Relaxed surfaces of Hf4GaN2 (Cmcm)

Miller indices refer to the conventional cell with roughly a = 3.3 Å, b = 11.0 Å, c = 11.3 Å. A slab's termination, or an adsorbate's site, needn't be the most stable one. Unless it was free, the lattice is the bulk crystal's, which may come from another functional.

A (130) slab (10 Ga, 40 Hf and 20 N atoms), relaxed in PBEsol:
70
Lattice="7.393 0 0 0 11.3384 0 0 0 26.4119" pbc="T T F"
Ga 7.208 8.504 7.218
Hf 2.435 8.504 7.762
Hf 5.113 6.902 7.917
Hf 5.113 10.105 7.917
N 2.964 6.399 8.105
N 2.964 10.609 8.105
N 5.883 0.709 8.471
N 5.883 4.961 8.471
Hf 0.67 5.727 8.475
Hf 0.67 11.281 8.475
Ga 1.574 2.835 8.635
Hf 3.757 1.198 8.84
Hf 3.757 4.471 8.84
Hf 6.324 2.835 8.927
Hf 0.259 8.504 10.024
Ga 4.994 8.504 10.042
Hf 2.858 6.875 10.299
Hf 2.858 10.133 10.299
N 0.68 6.361 10.533
N 0.68 10.646 10.533
Hf 5.887 0.011 10.785
Hf 5.887 5.658 10.785
N 3.696 0.713 10.996
N 3.696 4.956 10.996
Hf 1.54 1.26 11.225
Hf 1.54 4.409 11.225
Hf 4.169 2.835 11.36
Ga 6.777 2.835 11.551
Ga 2.808 8.504 12.46
Hf 5.45 8.504 12.609
Hf 0.645 6.87 12.658
Hf 0.645 10.138 12.658
N 5.883 6.37 12.995
N 5.883 10.638 12.995
Hf 3.681 0 13.206
Hf 3.681 5.669 13.206
N 1.479 0.7 13.417
N 1.479 4.969 13.417
Hf 6.718 1.201 13.754
Hf 1.913 2.835 13.803
Hf 6.718 4.469 13.754
Ga 4.555 2.835 13.952
Ga 0.585 8.504 14.861
Hf 3.193 8.504 15.052
Hf 5.823 6.93 15.187
Hf 5.823 10.078 15.187
N 3.667 6.382 15.416
N 3.667 10.625 15.416
Hf 1.476 5.681 15.627
Hf 1.476 11.327 15.627
N 6.682 0.692 15.879
N 6.682 4.977 15.879
Hf 4.504 1.206 16.113
Hf 4.504 4.463 16.113
Ga 2.369 2.835 16.37
Hf 7.104 2.835 16.388
Hf 1.039 8.504 17.485
Hf 3.606 6.868 17.572
Hf 3.606 10.14 17.572
Ga 5.789 8.504 17.777
Hf 6.693 0.058 17.937
Hf 6.693 5.611 17.937
N 1.48 6.378 17.941
N 1.48 10.63 17.941
N 4.399 0.73 18.306
N 4.399 4.939 18.306
Hf 2.249 1.233 18.495
Hf 2.249 4.436 18.495
Hf 4.928 2.835 18.65
Ga 0.154 2.835 19.194

A (001) slab (2 Ga, 8 Hf and 4 N atoms), relaxed in PBEsol with the first 5 atoms held:
14
Lattice="3.3085 0 0 1.6543 5.4797 0 0 0 24.7106" pbc="T T F"
Hf 1.654 0.873 11.541
Ga 1.654 4.286 11.541
Hf 3.309 2.872 13.169
N 1.654 1.46 13.679
Hf 0 0 14.376
Hf 1.654 2.662 7.54
N 3.309 4.048 7.969
Hf 1.654 5.439 8.774
N 1.654 1.477 9.359
Hf 3.309 2.841 9.925
N 3.309 3.995 15.036
Hf 1.654 2.554 15.622
Hf 3.309 4.682 17.036
Ga 3.309 1.371 17.486

A (023) slab (16 Ga, 64 Hf and 32 N atoms), relaxed in PBEsol:
112
Lattice="6.617 0 0 1.6543 19.9702 0 0 0 27.4449" pbc="T T F"
Hf 3.309 2.018 7.9
Hf 6.616 2.087 7.925
Hf 1.654 16.818 7.888
Hf 3.233 19.53 7.942
Hf 6.69 19.529 7.94
Hf 3.308 6.144 8.448
Hf 6.617 6.131 8.452
N 1.653 7.486 8.737
N 4.964 7.487 8.736
Ga 1.676 3.955 8.842
Ga 4.941 3.957 8.842
Ga 1.659 14.111 8.949
Ga 4.958 14.05 9.035
N 3.267 17.556 8.961
N 6.657 17.553 8.96
N 3.307 0.395 9.193
N 6.617 0.459 9.245
Hf 3.309 8.969 9.349
Hf 6.616 8.964 9.349
N 1.652 10.518 9.317
N 4.964 10.516 9.323
Hf 3.308 11.968 9.606
Hf 6.617 11.967 9.603
Hf 4.963 18.369 10.052
Hf 1.651 18.513 10.236
Hf 3.334 15.792 10.327
Hf 6.591 15.789 10.327
Hf 1.667 1.272 10.611
Hf 4.951 1.272 10.611
Hf 1.654 6.672 10.929
Hf 4.963 6.674 10.928
Hf 3.308 4.097 11.03
Hf 6.617 4.095 11.018
Hf 1.66 10.486 11.574
Hf 4.957 10.483 11.576
N 6.617 11.932 11.837
N 3.309 11.936 11.851
N 3.309 2.089 12.004
N 6.617 2.088 11.998
Ga 3.307 8.372 12.125
Ga 6.618 8.38 12.127
Hf 1.654 13.533 12.142
Hf 4.963 13.507 12.172
N 1.654 4.984 12.297
N 4.963 4.984 12.296
Ga 3.362 18.651 12.298
Ga 6.564 18.652 12.305
N 3.304 15.092 12.437
N 6.623 15.101 12.43
Hf 4.959 16.538 12.792
Hf 1.658 16.57 12.781
Hf 1.648 2.983 13.187
Hf 4.969 2.981 13.188
Hf 6.621 0.389 13.419
Hf 3.305 0.428 13.461
Hf 3.309 5.803 13.725
Hf 6.617 5.803 13.72
Hf 3.304 11.216 14.026
Hf 6.621 11.178 13.984
Hf 1.66 8.623 14.258
Hf 4.957 8.624 14.257
Hf 3.305 15.006 14.664
Hf 6.621 15.038 14.653
N 1.659 16.484 15.008
N 4.957 16.475 15.015
N 1.655 6.622 15.148
N 4.962 6.622 15.148
Ga 1.601 12.925 15.147
Ga 5.016 12.924 15.14
Ga 3.308 3.225 15.317
Ga 6.618 3.233 15.32
Hf 3.309 18.043 15.303
Hf 6.617 18.069 15.273
N 3.309 9.518 15.447
N 6.617 9.517 15.441
N 1.654 19.64 15.594
N 4.963 19.644 15.608
Hf 1.648 1.12 15.871
Hf 4.969 1.122 15.869
Hf 3.309 7.51 16.427
Hf 6.617 7.509 16.415
Hf 1.655 4.934 16.516
Hf 4.963 4.932 16.517
Hf 1.642 10.334 16.834
Hf 4.975 10.333 16.834
Hf 1.629 15.784 17.117
Hf 4.989 15.787 17.118
Hf 3.311 13.063 17.209
Hf 6.617 13.207 17.393
Hf 1.655 19.608 17.839
Hf 4.963 19.609 17.842
N 1.656 1.088 18.128
N 4.961 1.089 18.122
Hf 3.31 2.642 18.096
Hf 6.616 2.637 18.096
N 3.308 11.147 18.2
N 6.618 11.21 18.252
Ga 6.622 17.525 18.41
N 1.696 14.02 18.484
N 4.922 14.023 18.485
Ga 3.304 17.465 18.496
Ga 4.985 7.649 18.603
Ga 1.632 7.651 18.603
N 1.656 4.119 18.708
N 4.962 4.119 18.709
Hf 3.309 5.475 18.992
Hf 6.617 5.462 18.997
Hf 3.309 9.519 19.52
Hf 6.616 9.588 19.545
Hf 1.729 12.046 19.503
Hf 4.89 12.047 19.504
Hf 3.309 14.758 19.557

A (131) slab (10 Ga, 40 Hf and 20 N atoms), relaxed in PBEsol with the first 21 atoms held:
70
Lattice="7.393 0 0 2.2209 11.6006 0 0 0 26.5968" pbc="T T F"
N 2.979 4.29 11.188
Ga 6.057 2.083 11.279
Hf 0.823 3.732 11.353
Hf 2.129 9.495 11.526
N 7.365 9.935 11.906
Hf 5.172 10.564 12.294
N 2.979 11.193 12.681
Hf 5.995 0.032 13.061
Hf 7.301 5.795 13.235
Ga 2.066 7.444 13.308
N 5.144 5.237 13.399
Hf 1.194 1.598 13.519
Hf 2.951 4.504 13.492
Hf 4.709 7.41 13.466
N 0.758 3.771 13.585
Ga 3.836 1.564 13.676
Hf 5.995 3.214 13.75
Hf 7.301 8.977 13.923
N 5.144 9.416 14.303
Hf 2.951 10.045 14.691
N 8.151 10.675 15.078
Hf 7.145 0.052 7.806
N 5.222 0.759 8.054
Ga 6.471 8.535 8.244
Hf 3.162 1.046 8.278
Ga 0.881 2.665 8.445
Hf 4.352 6.819 8.513
N 2.228 6.27 8.61
N 5.146 4.861 8.724
Hf 1.691 8.394 8.732
Hf 5.638 2.736 8.801
Hf 7.36 5.579 8.89
Hf 3.024 4.228 8.984
Hf 4.326 10.013 9.113
N 2.144 10.438 9.532
Hf 7.37 11.093 9.963
N 2.968 0.115 10.264
Hf 0.841 0.598 10.632
Hf 2.156 6.31 10.875
Ga 4.291 7.993 10.912
N 7.356 5.767 11.028
Hf 6.944 7.959 10.994
Hf 3.432 2.127 11.132
Hf 5.163 5.036 11.126
Hf 5.995 11.126 15.404
Hf 5.084 5.307 15.665
Ga 7.241 6.924 15.693
Hf 8.121 3.99 15.85
N 2.913 4.733 15.783
Hf 2.496 6.895 15.827
N 5.929 3.258 15.945
Ga 1.617 1.036 16.036
Hf 6.352 1.049 15.993
Hf 3.752 2.71 16.079
Hf 5.11 8.447 16.4
N 2.949 8.896 16.741
Hf 8.098 9.53 17.134
N 5.915 10.258 17.439
Hf 3.795 10.659 17.819
Hf 2.839 4.767 17.979
Hf 5.919 3.455 18.084
Hf 4.205 0.627 18.218
Hf 7.617 6.329 18.217
N 3.66 2.744 18.323
N 8.133 4.175 18.262
Hf 1.531 2.191 18.436
Ga 5.002 6.223 18.445
Ga 6.834 0.514 18.738
Hf 2.843 7.918 18.657
N 8.283 8.161 18.769
